Relaxed crystal structures

Zr3Tl2C2 (R-3m), relaxed in r2SCAN:
{"group": "R-3m", "cell": {"a": 3.393, "c": 38.502}, "sites": [["Zr", "3a", 0, 0, 0], ["Zr", "6c", 0, 0, 0.399], ["C", "6c", 0, 0, 0.2965], ["Tl", "6c", 0, 0, 0.1323]]}

Zr3Tl2C2 (P-3m1), relaxed in r2SCAN:
{"group": "P-3m1", "cell": {"a": 3.384, "c": 12.651}, "sites": [["Zr", "1a", 0, 0, 0], ["C", "2d", "1/3", "2/3", 0.1109], ["Zr", "2d", "2/3", "1/3", 0.2021], ["Tl", "2d", "1/3", "2/3", 0.4007]]}

Zr3C2Sb2 (P-3m1), relaxed in r2SCAN:
{"group": "P-3m1", "cell": {"a": 3.36, "c": 14.465}, "sites": [["Zr", "1a", 0, 0, 0], ["C", "2d", "1/3", "2/3", 0.0969], ["Zr", "2d", "2/3", "1/3", 0.1795], ["Sb", "2c", 0, 0, 0.3474]]}

Zr3C2Bi3 (C2/m), relaxed in r2SCAN:
{"group": "C2/m", "cell": {"a": 5.846, "b": 3.392, "c": 18.074, "beta": 90.72}, "sites": [["Zr", "2a", 0, 0, 0], ["Zr", "4i", 0.3276, 0, 0.8577], ["C", "4i", 0.3362, 0, 0.0776], ["Bi", "2d", 0, 0.5, 0.5], ["Bi", "4i", 0.0121, 0, 0.2837]]}

Zr5Hg4C4 (P-3m1), relaxed in r2SCAN:
{"group": "P-3m1", "cell": {"a": 3.355, "c": 22.901}, "sites": [["Zr", "1a", 0, 0, 0], ["C", "2d", "1/3", "2/3", 0.0597], ["Zr", "2d", "2/3", "1/3", 0.1155], ["C", "2c", 0, 0, 0.1807], ["Zr", "2d", "1/3", "2/3", 0.2303], ["Hg", "2c", 0, 0, 0.3363], ["Hg", "2d", "2/3", "1/3", 0.4447]]}

Zr5Tl4C4 (P-3m1), relaxed in r2SCAN:
{"group": "P-3m1", "cell": {"a": 3.36, "c": 24.573}, "sites": [["Zr", "1a", 0, 0, 0], ["C", "2d", "1/3", "2/3", 0.0556], ["Zr", "2d", "2/3", "1/3", 0.1075], ["C", "2c", 0, 0, 0.168], ["Zr", "2d", "1/3", "2/3", 0.2146], ["Tl", "2c", 0, 0, 0.3192], ["Tl", "2d", "2/3", "1/3", 0.4347]]}

Zr4Tl4C3 (R-3m), relaxed in r2SCAN:
{"group": "R-3m", "cell": {"a": 3.379, "c": 65.325}, "sites": [["C", "3a", 0, 0, 0], ["Zr", "6c", 0, 0, 0.3532], ["C", "6c", 0, 0, 0.2908], ["Zr", "6c", 0, 0, 0.0597], ["Tl", "6c", 0, 0, 0.432], ["Tl", "6c", 0, 0, 0.1408]]}

Zr5Tl6C4 (P-3m1), relaxed in r2SCAN:
{"group": "P-3m1", "cell": {"a": 3.391, "c": 29.717}, "sites": [["Zr", "1a", 0, 0, 0], ["C", "2d", "1/3", "2/3", 0.0458], ["Zr", "2d", "2/3", "1/3", 0.0882], ["C", "2c", 0, 0, 0.1387], ["Zr", "2d", "1/3", "2/3", 0.176], ["Tl", "2d", "2/3", "1/3", 0.2606], ["Tl", "2d", "1/3", "2/3", 0.3501], ["Tl", "2d", "2/3", "1/3", 0.4501]]}

Zr6Hg6C5 (P-3m1), relaxed in r2SCAN:
{"group": "P-3m1", "cell": {"a": 3.354, "c": 30.458}, "sites": [["C", "1a", 0, 0, 0], ["Zr", "2d", "1/3", "2/3", 0.0438], ["C", "2d", "2/3", "1/3", 0.0894], ["Zr", "2c", 0, 0, 0.1312], ["C", "2d", "1/3", "2/3", 0.1802], ["Zr", "2d", "2/3", "1/3", 0.2178], ["Hg", "2d", "1/3", "2/3", 0.297], ["Hg", "2d", "2/3", "1/3", 0.3777], ["Hg", "2d", "1/3", "2/3", 0.459]]}

Zr5In4C4 (P-3m1), relaxed in r2SCAN:
{"group": "P-3m1", "cell": {"a": 3.348, "c": 24.027}, "sites": [["Zr", "1a", 0, 0, 0], ["C", "2d", "1/3", "2/3", 0.057], ["Zr", "2d", "2/3", "1/3", 0.1102], ["C", "2c", 0, 0, 0.1723], ["Zr", "2d", "1/3", "2/3", 0.22], ["In", "2d", "2/3", "1/3", 0.3243], ["In", "2d", "1/3", "2/3", 0.4347]]}

Zr6Hg6C5 (P-6m2), relaxed in r2SCAN:
{"group": "P-6m2", "cell": {"a": 3.357, "c": 61.597}, "sites": [["Hg", "1a", 0, 0, 0], ["Zr", "2h", "1/3", "2/3", 0.0395], ["C", "2i", "2/3", "1/3", 0.0583], ["Zr", "2g", 0, 0, 0.0826], ["C", "2h", "1/3", "2/3", 0.1031], ["Zr", "2i", "2/3", "1/3", 0.1258], ["C", "2g", 0, 0, 0.1473], ["Zr", "2h", "1/3", "2/3", 0.1691], ["C", "2i", "2/3", "1/3", 0.1915], ["Zr", "2g", 0, 0, 0.2123], ["C", "2h", "1/3", "2/3", 0.2364], ["Zr", "2i", "2/3", "1/3", 0.255], ["Hg", "2h", "1/3", "2/3", 0.2941], ["Hg", "2i", "2/3", "1/3", 0.3331], ["Hg", "2g", 0, 0, 0.3729], ["Hg", "2h", "1/3", "2/3", 0.4143], ["Hg", "2i", "2/3", "1/3", 0.4571], ["Hg", "1b", 0, 0, 0.5]]}
